Relaxed structures from a DFT study of the coincidence interface of Rh(111) with β-Si3N4(0001)

They can include metastable forms and reference structures, such as a clean host or a free molecule. Learned potentials proposed many of the starting structures, and made any amorphous part.

A slab (N96Rh100Si72), relaxed in r2SCAN with the first 42 atoms held:
268
Lattice="13.4368 0 0 -6.7184 11.6366 0 0 0 31.5294" pbc="T T F"
N 4.478 0.002 24.077
N 11.217 1.041 24.077
N 2.008 1.404 24.077
N 6.928 1.44 24.077
Si 5.168 1.625 24.077
Si -1.179 2.471 24.077
Si 9.445 3.667 24.077
N -2.24 3.881 24.077
N 4.498 4.92 24.077
N 0.209 5.318 24.077
N 8.727 5.283 24.077
Si -1.55 5.504 24.077
Si 5.539 6.35 24.077
Si 2.727 7.546 24.077
N 4.478 7.76 24.077
N -2.22 8.798 24.077
N 2.008 9.162 24.077
N 6.928 9.197 24.077
Si 5.168 9.383 24.077
Si -1.179 10.229 24.077
Si -3.991 11.424 24.077
N 8.957 0.002 25.529
Si 10.708 0.216 25.529
Si 7.896 1.411 25.529
Si 1.548 2.257 25.529
N -0.211 2.443 25.529
N 4.708 2.478 25.529
N 8.937 2.842 25.529
N 2.239 3.881 25.529
Si 3.99 4.095 25.529
Si 1.178 5.29 25.529
Si 8.267 6.136 25.529
N 6.508 6.322 25.529
N -2.01 6.357 25.529
N 2.218 6.721 25.529
N -4.48 7.76 25.529
Si -2.729 7.974 25.529
Si 7.896 9.169 25.529
Si 1.548 10.015 25.529
N -0.211 10.201 25.529
N 4.708 10.236 25.529
N -4.5 10.6 25.529
Rh -1.791 6.21 6.947
Rh 6.271 6.206 6.947
Rh 8.964 6.198 6.949
Rh -3.131 8.546 6.949
Rh 7.602 8.535 6.949
Rh -4.482 10.863 6.947
Rh 6.273 1.549 6.964
Rh 0.883 1.561 6.958
Rh 3.58 1.559 6.963
Rh 8.962 1.558 6.969
Rh 11.639 1.553 6.964
Rh -0.443 3.881 6.963
Rh 2.239 3.881 6.964
Rh 4.925 3.866 6.958
Rh 7.625 3.871 6.964
Rh 10.307 3.881 6.972
Rh 0.908 6.215 6.958
Rh 3.579 6.203 6.963
Rh 2.241 8.541 6.964
Rh 4.923 8.53 6.972
Rh -0.446 8.55 6.964
Rh -1.796 10.868 6.972
Rh 0.888 10.865 6.969
Rh 3.584 10.856 6.969
Rh 6.255 10.858 6.964
Rh 2.218 0.786 9.084
Rh 4.935 0.797 9.125
Rh 7.619 0.792 9.119
Rh 10.31 0.765 9.119
Rh 12.97 0.783 9.128
Rh -1.78 3.088 9.125
Rh 0.879 3.104 9.112
Rh 3.592 3.092 9.112
Rh 6.274 3.086 9.128
Rh 8.973 3.103 9.128
Rh -3.128 5.441 9.111
Rh -0.432 5.446 9.084
Rh 2.246 5.447 9.112
Rh 4.929 5.411 9.084
Rh 7.621 5.42 9.085
Rh 6.273 7.749 9.111
Rh -4.48 7.76 9.061
Rh -1.786 7.772 9.085
Rh 0.909 7.773 9.128
Rh 3.561 7.757 9.125
Rh -3.147 10.089 9.111
Rh -0.455 10.102 9.128
Rh 2.223 10.085 9.119
Rh 4.916 10.074 9.128
Rh 7.599 10.086 9.085
Rh 3.548 0.027 11.219
Rh -1.753 4.674 11.219
Rh 4.921 6.941 11.219
Rh 0.883 0.006 11.253
Rh 6.27 0.041 11.293
Rh 8.957 0.002 11.267
Rh 2.224 2.335 11.261
Rh 10.335 2.309 11.293
Rh 7.652 2.376 11.313
Rh 3.585 4.641 11.261
Rh 6.272 4.644 11.253
Rh 0.907 4.666 11.261
Rh 8.993 4.67 11.292
Rh -3.17 7.013 11.269
Rh -0.439 6.993 11.253
Rh 7.655 6.999 11.269
Rh -4.488 9.267 11.269
Rh -1.822 9.335 11.292
Rh 0.835 9.321 11.313
Rh 3.548 9.292 11.293
Rh 6.264 9.273 11.292
Rh 4.947 11.582 11.313
Rh -0.427 2.332 11.389
Rh 4.913 2.347 11.389
Rh 2.23 6.964 11.389
Rh 6.331 6.199 13.324
Rh -1.815 6.266 13.324
Rh -4.518 10.814 13.324
Rh 10.467 3.849 13.42
Rh 2.239 3.881 13.41
Rh 4.815 8.408 13.42
Rh -1.848 11.022 13.42
Rh 11.65 1.415 13.491
Rh 6.386 1.628 13.491
Rh 9.007 1.559 13.476
Rh 2.116 8.599 13.491
Rh 3.563 10.817 13.476
Rh 0.865 10.903 13.476
Rh 0.926 1.484 13.642
Rh 3.541 1.699 13.626
Rh -0.302 3.843 13.626
Rh 4.97 3.943 13.642
Rh 7.687 3.918 13.567
Rh 3.477 6.1 13.626
Rh 0.819 6.216 13.642
Rh 8.993 6.21 13.602
Rh 7.597 8.503 13.602
Rh -3.156 8.566 13.602
Rh -0.518 8.58 13.567
Rh 6.265 10.78 13.567
N 2.082 1.371 15.406
Si 9.307 3.689 15.449
N 4.49 5 15.406
N 0.144 5.271 15.406
N 8.64 5.28 15.412
Si -1.579 5.554 15.445
Si 5.596 6.35 15.445
N -2.173 8.725 15.412
N 6.968 9.274 15.412
Si 5.257 9.492 15.449
Si -1.129 10.098 15.449
Si -4.02 11.375 15.445
N 11.228 1.213 15.513
N 6.773 1.364 15.513
Si 5.082 1.563 15.494
Si -1.19 2.578 15.494
N 11.078 3.948 15.501
Si 2.825 7.502 15.494
N 4.595 7.829 15.501
N 2.151 9.066 15.513
N -2.239 11.503 15.501
N 8.957 0.002 16.741
N 2.239 3.881 16.712
Si 10.697 0.246 16.808
Si 7.875 1.387 16.808
Si 1.56 2.281 16.808
Si 3.963 4.093 16.808
Si 1.192 5.268 16.808
Si 8.235 6.17 16.841
N -4.48 7.76 16.785
Si -2.742 7.929 16.841
Si 7.941 9.18 16.841
Si 1.58 10.009 16.808
N -0.173 2.506 16.892
N 4.635 2.48 16.892
N 8.871 2.832 16.873
N 6.516 6.345 16.903
N -2.034 6.353 16.903
N 2.254 6.657 16.892
N -0.169 10.149 16.873
N 4.733 10.298 16.873
N -4.485 10.581 16.903
N 4.49 0.002 18.261
N 11.193 1.048 18.297
N 2.012 1.424 18.28
N 6.933 1.416 18.297
Si 5.193 1.616 18.311
Si -1.2 2.455 18.311
Si 9.433 3.688 18.295
N 11.191 3.871 18.261
N 4.48 4.913 18.28
N 0.224 5.306 18.28
N 8.728 5.301 18.288
Si -1.528 5.478 18.312
Si 5.505 6.344 18.312
Si 2.723 7.572 18.311
N 4.472 7.77 18.261
N -2.236 8.791 18.288
N 2.026 9.179 18.297
N 6.942 9.188 18.288
Si 5.193 9.384 18.295
Si -1.191 10.208 18.295
Si -3.98 11.457 18.312
N 8.957 0.002 19.723
Si 10.703 0.196 19.736
Si 7.916 1.416 19.736
Si 1.53 2.272 19.733
N -0.221 2.436 19.744
N 4.719 2.473 19.744
N 8.932 2.855 19.735
N 2.239 3.881 19.71
Si 3.986 4.072 19.733
Si 1.2 5.298 19.733
Si 8.247 6.151 19.739
N -1.998 6.346 19.742
N 6.492 6.317 19.742
N 2.217 6.733 19.744
N -4.48 7.76 19.728
Si -2.732 7.949 19.739
Si 7.919 9.179 19.739
Si 1.534 10.03 19.736
N -0.22 10.19 19.735
N 4.722 10.234 19.735
N -4.496 10.616 19.742
N 4.48 0.002 21.167
N 11.201 1.032 21.188
N 2.01 1.423 21.183
N 6.943 1.43 21.188
Si 5.193 1.608 21.184
Si -1.207 2.459 21.184
Si 9.448 3.694 21.178
N -2.241 3.879 21.167
N 4.481 4.911 21.183
N 0.225 5.308 21.183
N 8.725 5.3 21.186
Si -1.527 5.484 21.184
Si 5.51 6.34 21.184
Si 2.73 7.576 21.184
N 4.477 7.761 21.167
N -2.233 8.789 21.186
N 2.008 9.18 21.188
N 6.942 9.191 21.186
Si 5.19 9.367 21.178
Si -1.204 10.218 21.178
Si -3.986 11.454 21.184
Si 10.707 0.181 22.637
Si 7.927 1.427 22.637
Si 1.52 2.275 22.635
N -0.224 2.441 22.608
N 4.717 2.468 22.608
N 8.942 2.855 22.606
Si 3.988 4.061 22.635
Si 1.208 5.306 22.635
Si 8.238 6.154 22.637
N -2.001 6.346 22.607
N 6.494 6.32 22.607
N 2.223 6.733 22.608
Si -2.73 7.94 22.637
Si 7.926 9.185 22.637
Si 1.519 10.034 22.637
N -0.225 10.199 22.606
N 4.717 10.225 22.606
N -4.495 10.613 22.607
N 8.957 0.002 22.663
N 2.239 3.881 22.659
N -4.48 7.76 22.662

A slab (N96Rh100Si72), relaxed in r2SCAN with the first 42 atoms held:
268
Lattice="13.4368 0 0 -6.7184 11.6366 0 0 0 31.5294" pbc="T T F"
N 4.479 0 24.077
N 11.218 1.039 24.077
N 2.009 1.402 24.077
N 6.928 1.438 24.077
Si 5.169 1.623 24.077
Si -1.179 2.47 24.077
Si 9.446 3.665 24.077
N -2.239 3.879 24.077
N 4.499 4.918 24.077
N 0.21 5.317 24.077
N 8.728 5.281 24.077
Si -1.549 5.502 24.077
Si 5.54 6.348 24.077
Si 2.728 7.544 24.077
N 4.479 7.758 24.077
N -2.219 8.797 24.077
N 2.009 9.16 24.077
N 6.928 9.195 24.077
Si 5.169 9.381 24.077
Si -1.179 10.227 24.077
Si -3.99 11.423 24.077
N 8.958 0 25.529
Si 10.709 0.214 25.529
Si 7.897 1.409 25.529
Si 1.549 2.255 25.529
N -0.21 2.441 25.529
N 4.709 2.476 25.529
N 8.938 2.84 25.529
N 2.239 3.879 25.529
Si 3.99 4.093 25.529
Si 1.179 5.288 25.529
Si 8.268 6.134 25.529
N 6.508 6.32 25.529
N -2.009 6.355 25.529
N 2.219 6.719 25.529
N -4.479 7.758 25.529
Si -2.728 7.972 25.529
Si 7.897 9.167 25.529
Si 1.549 10.013 25.529
N -0.21 10.199 25.529
N 4.709 10.234 25.529
N -4.499 10.598 25.529
Rh 2.936 1.39 6.925
Rh 5.635 1.368 6.896
Rh 8.329 1.375 6.905
Rh 11.007 1.373 6.939
Rh -1.089 3.712 6.948
Rh 1.581 3.715 6.937
Rh 4.279 3.706 6.906
Rh 6.983 3.714 6.871
Rh 9.681 3.713 6.902
Rh -2.416 6.05 6.913
Rh 0.268 6.042 6.948
Rh 8.328 6.047 6.905
Rh 2.93 6.05 6.932
Rh 5.625 6.051 6.895
Rh -3.758 8.377 6.93
Rh -1.08 8.36 6.943
Rh 6.973 8.375 6.939
Rh -5.108 10.694 6.937
Rh -2.422 10.69 6.936
Rh 0.259 10.676 6.92
Rh 2.95 10.678 6.949
Rh 0.244 1.387 6.95
Rh 1.601 8.366 6.957
Rh 4.285 8.357 6.954
Rh 5.626 10.687 6.956
Rh 5.635 2.926 8.998
Rh 8.341 2.933 9.006
Rh 6.978 5.272 9.006
Rh 9.673 5.279 9.049
Rh 1.589 0.622 9.07
Rh 4.287 0.614 9.062
Rh 6.997 0.596 9.05
Rh 9.669 0.581 9.086
Rh 12.337 0.604 9.103
Rh 0.24 2.939 9.127
Rh 2.934 2.942 9.062
Rh 11.011 2.92 9.079
Rh -1.075 5.273 9.081
Rh 1.595 5.271 9.095
Rh 4.286 5.257 9.054
Rh -2.414 7.591 9.074
Rh 0.275 7.582 9.147
Rh 2.932 7.582 9.111
Rh 5.645 7.591 9.079
Rh 8.336 7.6 9.06
Rh -3.769 9.919 9.098
Rh -1.074 9.901 9.083
Rh 1.6 9.904 9.095
Rh 4.287 9.909 9.125
Rh 6.986 9.922 9.082
Rh 7.007 2.172 11.145
Rh 9.657 2.073 11.232
Rh 4.25 2.202 11.211
Rh -2.444 4.49 11.19
Rh 2.946 4.483 11.244
Rh 5.647 4.474 11.161
Rh 8.318 4.495 11.157
Rh 4.31 6.79 11.205
Rh 7.056 6.847 11.233
Rh -3.801 11.491 11.216
Rh -1.069 11.476 11.183
Rh -1.094 2.123 11.335
Rh 1.582 2.177 11.252
Rh 0.233 4.487 11.304
Rh -3.775 6.835 11.271
Rh -1.073 6.814 11.286
Rh -5.088 9.129 11.289
Rh 0.237 9.137 11.306
Rh 2.945 9.118 11.297
Rh 5.661 9.134 11.264
Rh -2.427 9.158 11.281
Rh 4.268 11.428 11.329
Rh -6.461 11.477 11.256
Rh 1.606 11.459 11.302
Rh 1.632 6.801 11.371
Rh 5.581 1.522 13.199
Rh 9.578 3.61 13.231
Rh 6.995 3.72 13.314
Rh 5.807 6.029 13.254
Rh 1.586 3.764 13.417
Rh -2.411 6.053 13.384
Rh 4.357 8.271 13.397
Rh -5.104 10.708 13.418
Rh 0.191 10.687 13.449
Rh -2.437 10.885 13.383
Rh 10.881 1.245 13.524
Rh 2.914 1.574 13.48
Rh -1.208 3.693 13.474
Rh 1.523 8.362 13.541
Rh 5.618 10.684 13.46
Rh 4.359 3.818 13.63
Rh 0.277 6.001 13.553
Rh 2.955 6.01 13.61
Rh 8.417 5.986 13.626
Rh -1.112 8.345 13.587
Rh -3.679 8.438 13.605
Rh 7.109 8.362 13.56
Rh 0.324 1.407 13.739
Rh 8.163 1.364 13.709
Rh 2.884 10.562 13.668
N 1.902 1.342 15.368
Si 5.23 1.563 15.431
N 4.341 4.995 15.392
Si 5.485 6.327 15.449
N -2.253 8.727 15.358
N 2.135 9.225 15.377
Si -1.188 10.136 15.395
Si -4.104 11.379 15.408
N 11.188 1.123 15.523
N 6.95 1.399 15.469
Si -1.107 2.373 15.479
Si 9.498 3.704 15.48
N -2.122 3.856 15.499
N 8.75 5.248 15.498
Si -1.54 5.528 15.471
N 0.159 5.458 15.493
Si 2.744 7.568 15.451
N 4.488 7.821 15.483
N 6.89 9.095 15.465
Si 5.217 9.453 15.453
N -2.301 11.548 15.456
N 2.21 3.877 16.744
Si 7.948 1.415 16.844
Si 1.536 2.273 16.819
N 4.685 2.455 16.827
Si 3.94 4.057 16.796
Si 1.201 5.324 16.823
Si 8.233 6.143 16.846
N 8.943 7.741 16.801
Si -2.761 7.911 16.821
Si 7.915 9.138 16.841
Si 1.528 10.038 16.803
N -0.218 10.13 16.838
N 2.237 11.627 16.815
Si 10.684 0.2 16.857
N -0.179 2.436 16.924
N 8.981 2.828 16.885
N -2.057 6.338 16.907
N 6.482 6.296 16.863
N 2.223 6.744 16.879
N 4.712 10.258 16.894
N -4.52 10.565 16.879
N -2.23 11.626 18.24
N 11.198 1.032 18.319
N 2.034 1.418 18.276
N 6.948 1.439 18.295
Si 5.199 1.604 18.286
Si -1.207 2.45 18.325
Si 9.449 3.697 18.318
N -2.235 3.878 18.286
N 4.465 4.89 18.267
N 0.23 5.316 18.293
N 8.709 5.29 18.31
Si -1.52 5.484 18.317
Si 5.496 6.318 18.301
Si 2.726 7.588 18.31
N 4.476 7.755 18.27
N -2.253 8.778 18.272
N 2.007 9.187 18.276
N 6.938 9.172 18.303
Si 5.195 9.364 18.311
Si -1.209 10.188 18.28
Si -3.985 11.44 18.291
N 8.954 0 19.741
Si 7.919 1.42 19.746
Si 1.534 2.265 19.731
N 4.718 2.461 19.723
N 8.941 2.852 19.748
N 2.237 3.875 19.72
Si 3.982 4.06 19.727
Si 1.203 5.297 19.739
Si 8.239 6.145 19.748
N -1.998 6.347 19.747
N 6.483 6.304 19.734
N 2.221 6.734 19.739
N 8.951 7.752 19.739
Si -2.739 7.943 19.734
Si 7.919 9.173 19.744
Si 1.527 10.031 19.73
N -0.228 10.184 19.72
N 4.715 10.221 19.746
N -4.495 10.609 19.733
Si 10.702 0.187 19.754
N -0.217 2.429 19.751
N 11.204 1.028 21.198
N 2.012 1.418 21.183
N 6.941 1.43 21.19
Si 5.19 1.604 21.174
Si -1.203 2.455 21.189
Si 9.451 3.692 21.188
N -2.237 3.877 21.176
N 4.481 4.902 21.178
N 0.227 5.308 21.188
N 8.723 5.296 21.194
Si -1.525 5.484 21.186
Si 5.507 6.333 21.18
Si 2.73 7.573 21.182
N 4.477 7.755 21.173
N -2.237 8.787 21.18
N 2.004 9.177 21.18
N 6.943 9.188 21.191
Si 5.19 9.36 21.186
Si -1.206 10.213 21.171
Si -3.985 11.449 21.177
N -2.239 11.635 21.159
Si 10.705 0.178 22.642
Si 7.926 1.424 22.638
Si 1.523 2.272 22.634
N -0.22 2.438 22.612
N 4.716 2.464 22.603
N 8.943 2.85 22.611
Si 3.989 4.057 22.633
Si 1.209 5.303 22.637
Si 8.237 6.153 22.639
N -2 6.346 22.609
N 6.492 6.316 22.605
N 2.224 6.731 22.608
Si -2.729 7.939 22.635
Si 7.928 9.184 22.638
Si 1.518 10.03 22.633
N -0.226 10.195 22.601
N 4.715 10.221 22.61
N -4.493 10.611 22.606
N 2.24 3.878 22.661
N -4.479 7.758 22.666
N 2.237 11.635 22.667

A periodic cell (N96Rh125Si72), relaxed in r2SCAN with the first 67 atoms held:
293
Lattice="13.4368 0 0 -6.7184 11.6366 0 0 0 22.7301" pbc="T T T"
Rh 6.217 4.758 0.841
Rh -0.51 6.887 0.841
Rh -5.71 11.634 0.841
Rh 10.272 2.328 0.877
Rh 3.595 9.337 0.877
Rh -0.433 11.614 0.877
Rh -0.466 2.345 1.01
Rh 4.921 2.306 1.01
Rh 8.903 4.659 0.961
Rh 2.261 6.991 1.01
Rh -1.768 9.264 0.961
Rh 6.298 9.356 0.961
Rh 3.647 0.031 1.137
Rh 11.727 0.051 1.093
Rh 7.529 2.377 1.093
Rh -1.8 4.586 1.137
Rh -3.114 6.835 1.127
Rh 4.868 7.025 1.137
Rh 7.474 7.039 1.127
Rh 0.896 9.215 1.093
Rh -4.362 9.404 1.127
Rh 8.957 0.002 1.156
Rh 2.267 2.318 1.193
Rh 0.871 4.638 1.193
Rh 3.578 4.687 1.193
N 11.208 1.064 20.374
N 2.04 1.397 20.367
N 6.912 1.42 20.374
Si 5.164 1.6 20.437
Si -1.199 2.488 20.437
N 4.488 4.951 20.367
N 0.186 5.294 20.367
N 8.804 5.269 20.372
Si 2.751 7.554 20.437
N -2.246 8.872 20.372
N 6.876 9.138 20.372
N 2.032 9.158 20.374
Si 9.483 3.67 20.473
N -2.23 3.908 20.545
Si -1.53 5.523 20.49
Si 5.545 6.323 20.49
N 4.496 7.737 20.545
Si 5.152 9.348 20.473
Si -1.202 10.26 20.473
Si -4.018 11.432 20.49
N -2.27 11.634 20.545
N 2.238 3.881 21.673
N 8.957 0.002 21.762
Si 10.708 0.246 21.806
Si 7.87 1.396 21.806
Si 1.521 2.25 21.777
N -0.156 2.425 21.754
N 4.697 2.535 21.754
Si 4.01 4.075 21.777
Si 1.185 5.318 21.777
Si 8.342 6.039 21.846
N 2.174 6.682 21.754
N -4.48 7.76 21.757
Si -2.683 8.087 21.846
Si 7.775 9.152 21.846
Si 1.574 10 21.806
N 9.006 2.753 21.892
N 6.59 6.101 21.89
N -1.86 6.539 21.89
N 4.597 10.22 21.892
N -0.169 10.305 21.892
N -4.733 10.638 21.89
Rh 0.884 1.533 3.241
Rh 6.285 1.535 3.17
Rh 11.62 1.549 3.17
Rh 4.949 3.882 3.241
Rh 0.882 6.228 3.241
Rh 8.926 6.186 3.229
Rh -3.102 8.52 3.229
Rh 2.247 8.558 3.17
Rh 7.61 8.573 3.229
Rh 3.629 1.553 3.3
Rh 8.956 1.564 3.275
Rh -0.473 3.84 3.3
Rh 7.604 3.889 3.282
Rh 10.296 3.86 3.278
Rh -1.782 6.193 3.268
Rh 3.559 6.249 3.3
Rh 6.251 6.206 3.268
Rh -0.451 8.523 3.282
Rh 4.91 8.55 3.278
Rh -4.472 10.88 3.268
Rh -1.773 10.869 3.278
Rh 0.886 10.857 3.275
Rh 3.592 10.858 3.275
Rh 6.281 10.867 3.282
Rh 2.238 3.881 3.353
Rh 2.224 0.792 5.435
Rh 7.619 0.791 5.436
Rh 10.309 0.766 5.436
Rh -0.429 5.438 5.435
Rh 4.92 5.412 5.435
Rh 7.603 5.43 5.444
Rh 10.294 5.434 5.445
Rh -4.48 7.76 5.362
Rh -1.785 7.752 5.444
Rh 6.274 7.764 5.445
Rh -5.82 10.097 5.444
Rh -3.134 10.081 5.445
Rh 2.224 10.085 5.436
Rh 4.95 0.786 5.466
Rh 12.974 0.781 5.458
Rh 0.873 3.108 5.487
Rh 3.59 3.085 5.487
Rh 6.274 3.091 5.458
Rh 8.963 3.114 5.468
Rh 11.639 3.08 5.466
Rh 2.252 5.449 5.487
Rh 0.904 7.77 5.458
Rh 3.563 7.777 5.466
Rh -0.46 10.088 5.468
Rh 4.93 10.077 5.468
Rh 0.873 0.011 7.616
Rh 3.554 0.029 7.579
Rh 6.273 0.042 7.639
Rh 8.957 0.002 7.612
Rh 2.227 2.33 7.645
Rh 10.334 2.306 7.639
Rh 3.587 4.646 7.645
Rh 6.272 4.633 7.616
Rh -1.755 4.667 7.579
Rh 0.901 4.666 7.645
Rh 4.916 6.946 7.579
Rh -3.176 7.006 7.615
Rh -0.43 6.998 7.616
Rh 7.652 7.007 7.615
Rh -4.479 9.266 7.615
Rh 3.546 9.294 7.639
Rh -0.432 2.325 7.749
Rh 4.921 2.346 7.749
Rh 7.649 2.374 7.675
Rh 8.991 4.673 7.658
Rh 2.226 6.972 7.749
Rh -1.824 9.333 7.658
Rh 0.838 9.32 7.675
Rh 6.266 9.273 7.658
Rh 4.946 11.585 7.675
Rh 6.334 6.203 9.666
Rh -1.82 6.266 9.666
Rh -4.516 10.81 9.666
Rh 11.645 1.411 9.845
Rh 6.392 1.625 9.845
Rh 9.005 1.556 9.812
Rh 10.464 3.846 9.777
Rh 2.238 3.881 9.783
Rh 4.814 8.411 9.777
Rh 2.115 8.606 9.845
Rh 3.56 10.82 9.812
Rh 0.868 10.903 9.812
Rh -1.845 11.022 9.777
Rh 7.686 3.92 9.937
Rh 8.991 6.21 9.943
Rh 7.598 8.504 9.943
Rh -3.156 8.564 9.943
Rh -0.519 8.579 9.937
Rh 6.266 10.78 9.937
Rh 0.93 1.476 9.988
Rh 3.548 1.703 9.993
Rh -0.303 3.836 9.993
Rh 4.975 3.95 9.988
Rh 3.47 6.104 9.993
Rh 0.81 6.216 9.988
N 2.081 1.368 11.757
Si 5.079 1.559 11.848
Si -1.192 2.582 11.848
Si 9.308 3.691 11.808
N 4.493 5 11.757
N 0.141 5.274 11.757
N 8.631 5.277 11.764
Si -1.582 5.556 11.795
Si 5.6 6.352 11.795
Si 2.829 7.501 11.848
N -2.167 8.719 11.764
N 6.969 9.283 11.764
Si 5.258 9.49 11.808
Si -1.132 10.098 11.808
Si -4.021 11.371 11.795
N 11.232 1.215 11.87
N 6.768 1.365 11.87
N 11.075 3.95 11.863
N 4.598 7.83 11.863
N 2.152 9.062 11.87
N -2.24 11.499 11.863
N 8.957 0.002 13.094
N 2.238 3.881 13.062
N -4.48 7.76 13.138
Si 10.697 0.246 13.155
Si 7.875 1.387 13.155
Si 1.559 2.28 13.154
N -0.173 2.51 13.248
N 4.631 2.478 13.248
N 8.874 2.83 13.234
Si 3.964 4.093 13.154
Si 1.192 5.269 13.154
Si 8.232 6.169 13.188
N 2.257 6.655 13.248
Si -2.74 7.927 13.188
Si 7.942 9.183 13.188
Si 1.58 10.009 13.155
N -0.17 10.152 13.234
N 4.73 10.296 13.234
N -2.037 6.35 13.262
N 6.515 6.349 13.262
N -4.48 10.58 13.262
N 4.49 0.001 14.632
N 11.197 1.046 14.647
N 2.008 1.419 14.627
N 6.933 1.42 14.647
N 11.19 3.871 14.632
N 4.485 4.912 14.627
N 0.222 5.311 14.627
N 8.724 5.298 14.639
N 4.472 7.77 14.632
N -2.232 8.789 14.639
N 2.022 9.176 14.647
N 6.942 9.192 14.639
Si 5.192 1.615 14.663
Si -1.2 2.456 14.663
Si 9.433 3.687 14.654
Si -1.531 5.478 14.672
Si 5.506 6.346 14.672
Si 2.724 7.571 14.663
Si 5.192 9.383 14.654
Si -1.191 10.208 14.654
Si -3.979 11.455 14.672
N 8.957 0.002 16.068
Si 10.703 0.194 16.076
Si 7.917 1.418 16.076
Si 1.53 2.27 16.071
N -0.221 2.444 16.099
N 4.712 2.469 16.099
N 8.939 2.852 16.102
N 2.238 3.881 16.055
Si 3.988 4.072 16.071
Si 1.198 5.3 16.071
Si 8.247 6.15 16.083
N -2.006 6.343 16.11
N 6.493 6.325 16.11
N 2.224 6.729 16.099
N -4.48 7.76 16.079
Si -2.731 7.95 16.083
Si 7.918 9.179 16.083
Si 1.532 10.03 16.076
N -0.221 10.198 16.102
N 4.716 10.228 16.102
N -4.491 10.61 16.11
N 11.211 1.028 17.522
N 2 1.41 17.516
N 6.941 1.44 17.522
Si 5.187 1.61 17.539
Si -1.203 2.462 17.539
N 4.497 4.91 17.516
N 0.218 5.322 17.516
N 8.722 5.291 17.525
Si 2.73 7.57 17.539
N -2.225 8.79 17.525
N 2.001 9.173 17.522
N 6.936 9.197 17.525
N 4.476 0 17.563
Si 9.449 3.689 17.55
N -2.241 3.883 17.563
Si -1.534 5.495 17.563
Si 5.522 6.341 17.563
N 4.48 7.759 17.563
Si 5.185 9.368 17.55
Si -1.201 10.222 17.55
Si -3.991 11.443 17.563
N 8.957 0.002 18.985
Si 10.706 0.185 18.957
Si 7.924 1.425 18.957
Si 1.523 2.269 18.952
N -0.226 2.453 18.97
N 4.707 2.46 18.97
N 8.961 2.845 19
N 2.238 3.881 18.966
Si 3.992 4.067 18.952
Si 1.2 5.306 18.952
Si 8.257 6.146 18.968
N 6.508 6.319 19.009
N -2.008 6.359 19.009
N 2.234 6.729 18.97
N -4.48 7.76 18.989
Si -2.733 7.961 18.968
Si 7.909 9.172 18.968
Si 1.522 10.033 18.957
N -0.226 10.221 19
N 4.698 10.213 19
N -4.503 10.601 19.009
